Relaxed structures from a DFT study of PhSH adsorbed on hydroxylated α-Al2O3(0001), with 15.3 bridging OH per nm²

They can include metastable forms and reference structures, such as a clean host or a free molecule. Learned potentials proposed many of the starting structures, and made any amorphous part.

The free adsorbate (C6H6S), relaxed in r2SCAN+rVV10:
13
C6H6S
S 2.746 -0.577 0.496
C 1.051 -0.198 0.197
C 0.131 -1.145 -0.252
C -1.19 -0.779 -0.471
C -1.609 0.527 -0.247
C -0.69 1.469 0.201
C 0.633 1.114 0.424
H 2.678 -1.875 0.167
H 0.445 -2.166 -0.431
H -1.895 -1.523 -0.82
H -2.64 0.808 -0.419
H -1.002 2.491 0.381
H 1.343 1.854 0.774

A slab (Al49C6H27O84S), relaxed in r2SCAN+rVV10 with the first 35 atoms held:
167
Lattice="12.5758 0 0 -6.2879 10.891 0 0 0 28" pbc="T T F"
Al 0.001 0 5
Al 8.085 1.556 5
Al 3.594 3.112 5
Al -0.897 4.668 5
Al 7.187 6.224 5
Al 2.696 7.78 5
Al -1.796 9.335 5
O 11.002 0.59 5.137
O 1.299 1.069 5.137
O 3.871 1.453 5.137
O 6.511 2.146 5.137
O 9.383 2.625 5.137
O -0.621 3.009 5.137
O 2.019 3.702 5.137
O 4.892 4.181 5.137
O 7.464 4.565 5.137
O -2.472 5.258 5.137
O 0.401 5.737 5.137
O 2.972 6.121 5.137
O 5.612 6.814 5.137
O -4.091 7.293 5.137
O -1.519 7.677 5.137
O 1.121 8.369 5.137
O 3.994 8.848 5.137
O 6.565 9.233 5.137
O -3.37 9.925 5.137
O -0.498 10.404 5.137
O 2.074 10.789 5.137
Al 5.391 1.038 6.002
Al 0.899 2.594 6.002
Al 8.984 4.149 6.002
Al 4.492 5.705 6.002
Al 0.001 7.261 6.002
Al -4.49 8.817 6.002
Al 3.594 10.373 6.002
Al 2.695 0.519 6.281
Al 10.781 2.075 6.281
Al 6.288 3.632 6.281
Al 1.798 5.187 6.281
Al -2.694 6.742 6.28
Al 5.39 8.299 6.282
Al 0.898 9.853 6.28
O 4.275 0.065 7.279
O 6.787 0.56 7.28
O 9.595 0.932 7.28
O -0.216 1.62 7.28
O 2.3 2.113 7.279
O 5.105 2.488 7.279
O 7.868 3.178 7.279
O 10.384 3.67 7.277
O 0.618 4.043 7.278
O 3.377 4.735 7.279
O 5.891 5.228 7.277
O 8.702 5.601 7.278
O -1.112 6.286 7.281
O 1.399 6.783 7.279
O 4.207 7.159 7.279
O 6.971 7.845 7.281
O -3.092 8.337 7.277
O -0.284 8.712 7.279
O 2.476 9.402 7.283
O 4.99 9.895 7.279
O -4.775 10.267 7.278
Al 8.083 1.558 8.146
Al -1.797 9.334 8.146
Al 3.595 3.114 8.155
Al -0.892 4.662 8.151
Al 7.188 6.222 8.153
Al 2.696 7.778 8.154
Al -6.287 10.889 8.151
Al 5.387 1.039 8.608
Al 0.904 2.59 8.614
Al 8.983 4.152 8.607
Al 4.489 5.71 8.614
Al 0 7.255 8.611
Al -4.498 8.815 8.611
Al 3.586 10.376 8.613
O 8.349 0.127 9.47
O 11.182 0.478 9.469
O 1.113 0.959 9.467
O 3.876 1.662 9.472
O 6.689 2.046 9.469
O 9.203 2.52 9.457
O -0.616 3.228 9.463
O 2.213 3.582 9.466
O 4.705 4.077 9.462
O 7.467 4.798 9.456
O -2.282 5.138 9.467
O 0.222 5.627 9.468
O 2.971 6.348 9.466
O 5.797 6.708 9.466
O 8.301 7.187 9.467
O -1.523 7.889 9.462
O 1.299 8.258 9.47
O 3.8 8.749 9.469
O 6.56 9.456 9.464
O -3.191 9.804 9.467
O -0.694 10.297 9.466
Al 2.697 0.509 10.397
Al 10.785 2.072 10.385
Al 6.294 3.667 10.387
Al 1.815 5.176 10.388
Al -2.693 6.721 10.387
Al 5.385 8.3 10.389
Al 0.884 9.856 10.382
Al 12.554 0.018 10.723
Al 8.073 1.595 10.705
Al 3.599 3.107 10.73
Al -0.906 4.681 10.722
Al 7.17 6.259 10.73
Al 2.663 7.812 10.729
Al -1.834 9.313 10.712
O 6.867 0.507 11.595
O 9.592 1.097 11.569
O -0.421 1.54 11.627
O 2.466 1.982 11.6
H 0.333 2.155 11.645
O 5.148 2.772 11.637
O 7.681 3.115 11.608
O -2.034 3.549 11.61
H 8.429 3.735 11.635
O 0.634 4.203 11.567
O 3.186 4.638 11.624
O 6.027 5.144 11.584
H 3.948 5.243 11.646
O 8.708 5.751 11.563
O -1.313 6.198 11.63
O 1.555 6.662 11.617
O 4.205 7.339 11.571
O 6.763 7.777 11.631
O -2.95 8.188 11.609
O -0.282 8.893 11.567
O 2.245 9.347 11.621
O 5.136 9.784 11.61
O -4.774 10.43 11.576
O -2.252 10.805 11.65
H 4.865 0.397 11.724
H -0.557 6.81 11.652
H 7.507 8.402 11.654
H 2.995 9.965 11.654
H 5.579 1.924 11.799
H -1.631 3.258 12.432
H 6.305 4.782 12.427
H 1.961 6.374 12.438
H -2.55 7.912 12.436
H 5.532 9.499 12.437
H 7.199 0.256 12.465
H 9.741 1.373 12.472
H 2.791 1.759 12.481
H 0.805 4.453 12.475
H 8.876 5.996 12.472
H 4.389 7.577 12.479
H -0.117 9.142 12.479
H -4.603 10.714 12.474
H 4.368 3.017 13.634
S 3.891 2.237 14.633
H 6.762 2.716 14.594
C 5.29 1.151 14.688
H 8.68 1.176 14.743
C 6.593 1.65 14.677
C 7.672 0.777 14.751
H -2.218 10.278 14.757
C 1.178 10.295 14.844
C -1.207 10.665 14.781
H -0.295 8.731 14.941
H 2.02 9.617 14.886
C -0.123 9.799 14.867

A slab (Al49C6H27O84S), relaxed in r2SCAN+rVV10 with the first 35 atoms held:
167
Lattice="12.5758 0 0 -6.2879 10.891 0 0 0 28" pbc="T T F"
Al 0.001 0 5
Al 8.085 1.556 5
Al 3.594 3.112 5
Al -0.897 4.668 5
Al 7.187 6.224 5
Al 2.696 7.78 5
Al -1.796 9.335 5
O 11.002 0.59 5.137
O 1.299 1.069 5.137
O 3.871 1.453 5.137
O 6.511 2.146 5.137
O 9.383 2.625 5.137
O -0.621 3.009 5.137
O 2.019 3.702 5.137
O 4.892 4.181 5.137
O 7.464 4.565 5.137
O -2.472 5.258 5.137
O 0.401 5.737 5.137
O 2.972 6.121 5.137
O 5.612 6.814 5.137
O -4.091 7.293 5.137
O -1.519 7.677 5.137
O 1.121 8.369 5.137
O 3.994 8.848 5.137
O 6.565 9.233 5.137
O -3.37 9.925 5.137
O -0.498 10.404 5.137
O 2.074 10.789 5.137
Al 5.391 1.038 6.002
Al 0.899 2.594 6.002
Al 8.984 4.149 6.002
Al 4.492 5.705 6.002
Al 0.001 7.261 6.002
Al -4.49 8.817 6.002
Al 3.594 10.373 6.002
Al 2.694 0.521 6.281
Al 10.781 2.075 6.281
Al 6.289 3.63 6.28
Al 1.797 5.187 6.282
Al -2.694 6.742 6.28
Al 5.39 8.299 6.281
Al 0.899 9.854 6.28
O 4.275 0.067 7.279
O 6.79 0.558 7.276
O 9.6 0.931 7.279
O -0.216 1.623 7.28
O 2.298 2.117 7.277
O 5.108 2.49 7.278
O 7.87 3.175 7.28
O 10.382 3.672 7.278
O 0.615 4.047 7.278
O 3.379 4.734 7.282
O 5.891 5.227 7.277
O 8.699 5.601 7.278
O -1.116 6.291 7.282
O 1.398 6.783 7.279
O 4.209 7.156 7.28
O 6.969 7.844 7.28
O -3.094 8.338 7.28
O -0.285 8.711 7.279
O 2.48 9.399 7.28
O 4.995 9.893 7.28
O -4.776 10.267 7.28
Al 7.187 6.222 8.142
Al 2.696 7.778 8.149
Al -1.797 9.337 8.147
Al 0.002 0.003 8.158
Al 8.089 1.551 8.151
Al 3.595 3.111 8.155
Al -0.896 4.667 8.153
Al 5.389 1.04 8.609
Al 0.898 2.599 8.614
Al 8.984 4.143 8.61
Al 4.486 5.702 8.611
Al -0.006 7.264 8.613
Al -4.493 8.82 8.609
Al 3.598 10.373 8.613
O 8.365 0.116 9.463
O 11.195 0.467 9.471
O 1.112 0.965 9.461
O 3.874 1.687 9.457
O 6.7 2.026 9.466
O 9.204 2.514 9.465
O -0.622 3.239 9.463
O 2.205 3.599 9.465
O 4.71 4.077 9.469
O 7.458 4.777 9.456
O -2.292 5.147 9.466
O 0.21 5.638 9.468
O 2.972 6.347 9.466
O 5.791 6.696 9.473
O 8.288 7.185 9.467
O -1.532 7.905 9.468
O 1.304 8.258 9.468
O 3.811 8.743 9.469
O 6.571 9.441 9.474
O -3.191 9.823 9.469
O -0.678 10.298 9.457
Al 2.7 0.552 10.393
Al 10.796 2.067 10.387
Al 6.29 3.608 10.391
Al 1.794 5.188 10.391
Al -2.703 6.743 10.382
Al 5.39 8.295 10.386
Al 0.902 9.851 10.389
Al 0.012 0.007 10.738
Al 8.076 1.567 10.721
Al 3.578 3.145 10.733
Al -0.928 4.699 10.727
Al 7.154 6.193 10.701
Al 2.674 7.798 10.719
Al -1.809 9.373 10.707
O 4.087 0.004 11.604
O 6.944 0.438 11.607
H 4.835 0.624 11.638
O 9.616 1.089 11.567
O -0.416 1.54 11.614
O 2.428 2.036 11.575
H 0.349 2.14 11.649
O 5.117 2.645 11.567
O 7.671 3.085 11.624
O -2.044 3.555 11.613
O 0.613 4.23 11.571
O 3.171 4.666 11.632
O 6.041 5.084 11.614
O 8.705 5.78 11.555
O -1.344 6.232 11.619
O 1.549 6.674 11.612
O 4.215 7.334 11.589
O 6.763 7.713 11.643
H 7.611 8.18 11.649
O -3.006 8.28 11.6
O -0.288 8.874 11.565
O 2.275 9.319 11.629
O 5.175 9.764 11.621
H 3.017 9.947 11.647
O -4.737 10.563 11.638
H 8.426 3.696 11.652
H 3.92 5.284 11.663
H -0.595 6.852 11.655
H -4.305 9.741 11.887
H 7.329 0.154 12.439
H 2.663 1.676 12.432
H -1.641 3.266 12.435
H 6.445 4.818 12.446
H 1.946 6.385 12.437
H 9.784 1.347 12.473
H 5.284 2.896 12.475
H 0.79 4.47 12.48
H 8.868 5.954 12.483
H 4.306 7.683 12.476
H -2.666 8.011 12.461
H -0.152 9.12 12.479
H 5.567 9.523 12.463
H 6.529 7.02 13.437
H -5.22 9.382 14.468
H -3.167 10.742 14.489
S 6.925 6.516 14.64
C -4.256 8.903 14.592
C -3.1 9.669 14.62
C -4.18 7.513 14.707
C -1.859 9.062 14.791
H -0.961 9.667 14.823
H -2.872 5.824 14.941
C -2.935 6.904 14.87
C -1.78 7.68 14.918
H -0.818 7.196 15.033

A slab (Al49C6H27O84S), relaxed in r2SCAN+rVV10 with the first 35 atoms held:
167
Lattice="12.5758 0 0 -6.2879 10.891 0 0 0 28" pbc="T T F"
Al 0.001 0 5
Al 8.085 1.556 5
Al 3.594 3.112 5
Al -0.897 4.668 5
Al 7.187 6.224 5
Al 2.696 7.78 5
Al -1.796 9.335 5
O 11.002 0.59 5.137
O 1.299 1.069 5.137
O 3.871 1.453 5.137
O 6.511 2.146 5.137
O 9.383 2.625 5.137
O -0.621 3.009 5.137
O 2.019 3.702 5.137
O 4.892 4.181 5.137
O 7.464 4.565 5.137
O -2.472 5.258 5.137
O 0.401 5.737 5.137
O 2.972 6.121 5.137
O 5.612 6.814 5.137
O -4.091 7.293 5.137
O -1.519 7.677 5.137
O 1.121 8.369 5.137
O 3.994 8.848 5.137
O 6.565 9.233 5.137
O -3.37 9.925 5.137
O -0.498 10.404 5.137
O 2.074 10.789 5.137
Al 5.391 1.038 6.002
Al 0.899 2.594 6.002
Al 8.984 4.149 6.002
Al 4.492 5.705 6.002
Al 0.001 7.261 6.002
Al -4.49 8.817 6.002
Al 3.594 10.373 6.002
Al 2.695 0.52 6.28
Al 10.78 2.075 6.28
Al 6.289 3.631 6.281
Al 1.798 5.187 6.28
Al -2.695 6.742 6.281
Al 5.391 8.298 6.281
Al 0.899 9.854 6.28
O 4.275 0.065 7.281
O 6.788 0.558 7.277
O 9.598 0.933 7.278
O -0.217 1.622 7.279
O 2.297 2.115 7.277
O 5.106 2.487 7.279
O 7.868 3.177 7.281
O 10.382 3.671 7.278
O 0.614 4.045 7.278
O 3.377 4.733 7.279
O 5.891 5.227 7.279
O 8.699 5.601 7.28
O -1.114 6.289 7.281
O 1.399 6.783 7.278
O 4.209 7.156 7.279
O 6.971 7.845 7.282
O -3.092 8.339 7.279
O -0.283 8.712 7.279
O 2.479 9.4 7.28
O 4.993 9.894 7.278
O -4.773 10.267 7.28
Al 0.002 -0.001 8.149
Al -1.795 9.334 8.145
Al 8.085 1.554 8.15
Al 3.593 3.111 8.153
Al -0.897 4.666 8.15
Al 7.187 6.222 8.154
Al 2.698 7.777 8.15
Al 5.386 1.04 8.611
Al 0.896 2.595 8.61
Al 8.979 4.15 8.612
Al 4.49 5.704 8.613
Al 0 7.26 8.61
Al -4.494 8.817 8.614
Al 3.592 10.373 8.61
O 8.362 0.121 9.462
O 11.186 0.477 9.465
O 1.11 0.963 9.46
O 3.864 1.67 9.464
O 6.696 2.032 9.466
O 9.198 2.52 9.465
O -0.622 3.233 9.462
O 2.203 3.591 9.464
O 4.704 4.072 9.463
O 7.461 4.789 9.466
O -2.289 5.146 9.469
O 0.214 5.633 9.466
O 2.971 6.345 9.463
O 5.797 6.702 9.469
O 8.299 7.189 9.47
O -1.521 7.898 9.462
O 1.306 8.257 9.467
O 3.808 8.744 9.467
O 6.565 9.455 9.466
O -3.187 9.813 9.477
O -0.683 10.298 9.464
Al 2.686 0.52 10.389
Al 10.781 2.073 10.384
Al 6.286 3.628 10.392
Al 1.8 5.183 10.385
Al -2.696 6.739 10.389
Al 5.392 8.296 10.39
Al 0.906 9.854 10.381
Al 12.553 0.019 10.719
Al 8.065 1.579 10.721
Al 3.574 3.13 10.726
Al -0.921 4.687 10.721
Al 7.162 6.241 10.729
Al 2.674 7.798 10.722
Al -1.807 9.342 10.708
O 6.943 0.442 11.611
H 4.84 0.618 11.634
O 9.605 1.099 11.566
O -0.423 1.543 11.623
O 2.437 2.002 11.591
H 0.331 2.157 11.639
O 5.115 2.649 11.553
O 7.663 3.098 11.626
O -2.044 3.554 11.611
O 0.62 4.213 11.57
O 3.167 4.653 11.626
O 6.027 5.111 11.599
O 8.707 5.771 11.572
O -1.32 6.21 11.627
O 1.55 6.666 11.612
H -0.563 6.82 11.646
O 4.213 7.325 11.572
O 6.762 7.764 11.633
O -2.931 8.23 11.622
O -0.268 8.875 11.562
O 2.275 9.322 11.628
O 5.142 9.779 11.611
H 3.032 9.932 11.646
O -4.773 10.451 11.585
O -2.19 10.876 11.619
H 8.412 3.718 11.65
H 3.928 5.258 11.653
H 7.512 8.381 11.665
H 7.362 0.141 12.422
H -1.641 3.265 12.433
H 1.958 6.374 12.43
H -2.524 7.925 12.437
H 5.54 9.504 12.44
H 9.783 1.353 12.47
H 2.715 1.786 12.485
H 5.293 2.832 12.477
H 0.783 4.486 12.472
H 6.348 4.821 12.456
H 8.869 6.028 12.479
H 4.378 7.597 12.474
H -0.091 9.11 12.472
H -4.675 10.776 12.485
H -2.678 10.626 13.302
H 5.946 0.537 14.496
S 3.107 0.019 14.56
C 5.445 1.487 14.634
H 7.256 2.632 14.621
C 4.051 1.519 14.714
C 6.178 2.664 14.718
C 3.403 2.741 14.902
C 5.528 3.882 14.903
H 2.321 2.766 14.951
C 4.141 3.914 14.999
H 6.099 4.8 14.976
H 3.628 4.859 15.132

A slab (Al49C6H27O84S), relaxed in r2SCAN+rVV10 with the first 35 atoms held:
167
Lattice="12.5758 0 0 -6.2879 10.891 0 0 0 28" pbc="T T F"
Al 0.001 0 5
Al 8.085 1.556 5
Al 3.594 3.112 5
Al -0.897 4.668 5
Al 7.187 6.224 5
Al 2.696 7.78 5
Al -1.796 9.335 5
O 11.002 0.59 5.137
O 1.299 1.069 5.137
O 3.871 1.453 5.137
O 6.511 2.146 5.137
O 9.383 2.625 5.137
O -0.621 3.009 5.137
O 2.019 3.702 5.137
O 4.892 4.181 5.137
O 7.464 4.565 5.137
O -2.472 5.258 5.137
O 0.401 5.737 5.137
O 2.972 6.121 5.137
O 5.612 6.814 5.137
O -4.091 7.293 5.137
O -1.519 7.677 5.137
O 1.121 8.369 5.137
O 3.994 8.848 5.137
O 6.565 9.233 5.137
O -3.37 9.925 5.137
O -0.498 10.404 5.137
O 2.074 10.789 5.137
Al 5.391 1.038 6.002
Al 0.899 2.594 6.002
Al 8.984 4.149 6.002
Al 4.492 5.705 6.002
Al 0.001 7.261 6.002
Al -4.49 8.817 6.002
Al 3.594 10.373 6.002
Al 2.696 0.519 6.281
Al 10.78 2.075 6.281
Al 6.289 3.631 6.281
Al 1.797 5.187 6.28
Al -2.695 6.743 6.281
Al 5.391 8.299 6.281
Al 0.899 9.854 6.281
O 4.276 0.066 7.281
O 6.789 0.559 7.278
O 9.598 0.933 7.279
O -0.216 1.622 7.282
O 2.297 2.116 7.278
O 5.107 2.489 7.277
O 7.869 3.177 7.28
O 10.382 3.671 7.279
O 0.615 4.045 7.28
O 3.376 4.733 7.28
O 5.89 5.226 7.276
O 8.7 5.6 7.279
O -1.115 6.289 7.281
O 1.398 6.783 7.279
O 4.207 7.156 7.279
O 6.971 7.845 7.279
O -3.091 8.339 7.278
O -0.283 8.712 7.28
O 2.478 9.401 7.281
O 4.992 9.894 7.279
O -4.774 10.269 7.279
Al 3.596 3.111 8.145
Al 8.086 1.555 8.153
Al -0.898 4.667 8.15
Al 7.187 6.222 8.15
Al 2.695 7.778 8.152
Al -1.795 9.335 8.152
Al -6.286 10.89 8.152
Al 5.389 1.038 8.612
Al 0.895 2.594 8.612
Al 8.979 4.15 8.613
Al 4.49 5.706 8.61
Al -0.003 7.264 8.611
Al -4.493 8.817 8.611
Al 3.591 10.374 8.612
O 8.361 0.121 9.465
O 11.187 0.479 9.469
O 1.113 0.966 9.469
O 3.865 1.674 9.458
O 6.695 2.034 9.469
O 9.198 2.521 9.467
O -0.621 3.234 9.467
O 2.2 3.591 9.474
O 4.703 4.073 9.463
O 7.46 4.787 9.462
O -2.289 5.145 9.469
O 0.213 5.634 9.466
O 2.968 6.341 9.463
O 5.799 6.704 9.457
O 8.3 7.187 9.465
O -1.521 7.9 9.466
O 1.305 8.257 9.47
O 3.807 8.742 9.466
O 6.565 9.458 9.462
O -3.187 9.812 9.469
O -0.684 10.299 9.466
Al 2.695 0.515 10.391
Al 10.781 2.074 10.389
Al 6.291 3.63 10.398
Al 1.791 5.19 10.38
Al -2.696 6.741 10.391
Al 5.394 8.297 10.381
Al 0.901 9.854 10.389
Al 12.554 0.02 10.725
Al 8.063 1.579 10.724
Al 3.578 3.119 10.705
Al -0.923 4.687 10.72
Al 7.163 6.242 10.72
Al 2.678 7.803 10.725
Al -1.818 9.355 10.723
O 6.939 0.444 11.611
O 9.605 1.1 11.569
O -0.422 1.542 11.631
O 2.456 2.003 11.617
O 5.112 2.657 11.562
O 7.661 3.097 11.63
O -2.041 3.555 11.616
O 0.622 4.224 11.585
O 3.187 4.658 11.62
O 6.024 5.118 11.588
H 3.95 5.267 11.622
O 8.702 5.766 11.566
O -1.32 6.209 11.63
O 1.554 6.668 11.611
H -0.572 6.83 11.647
O 4.222 7.317 11.551
O 6.764 7.768 11.62
O -2.943 8.222 11.613
H 7.518 8.381 11.647
O -0.277 8.878 11.571
O 2.273 9.321 11.631
O 5.139 9.778 11.605
O -4.769 10.438 11.573
O -2.219 10.876 11.626
H 4.82 0.602 11.653
H 0.333 2.153 11.661
H 8.404 3.721 11.662
H 3.028 9.933 11.655
H 7.334 0.159 12.438
H 2.87 1.724 12.44
H -1.634 3.264 12.435
H -2.546 7.933 12.437
H 5.524 9.481 12.432
H 9.772 1.362 12.474
H 5.251 2.878 12.484
H 0.722 4.551 12.479
H 6.344 4.868 12.46
H 8.838 6.016 12.48
H 1.938 6.403 12.45
H 4.447 7.468 12.468
H -0.116 9.147 12.475
H -4.602 10.712 12.475
H 3.051 4.036 13.348
S 3.402 3.576 14.594
C 4.817 4.647 14.716
C 4.656 6.035 14.727
H 3.657 6.453 14.7
H 6.231 3.031 14.78
C 6.1 4.107 14.794
C 7.047 6.325 14.845
C 5.766 6.865 14.78
H 5.634 7.942 14.779
H 8.202 4.513 14.906
C 7.21 4.947 14.861
H 7.908 6.981 14.884
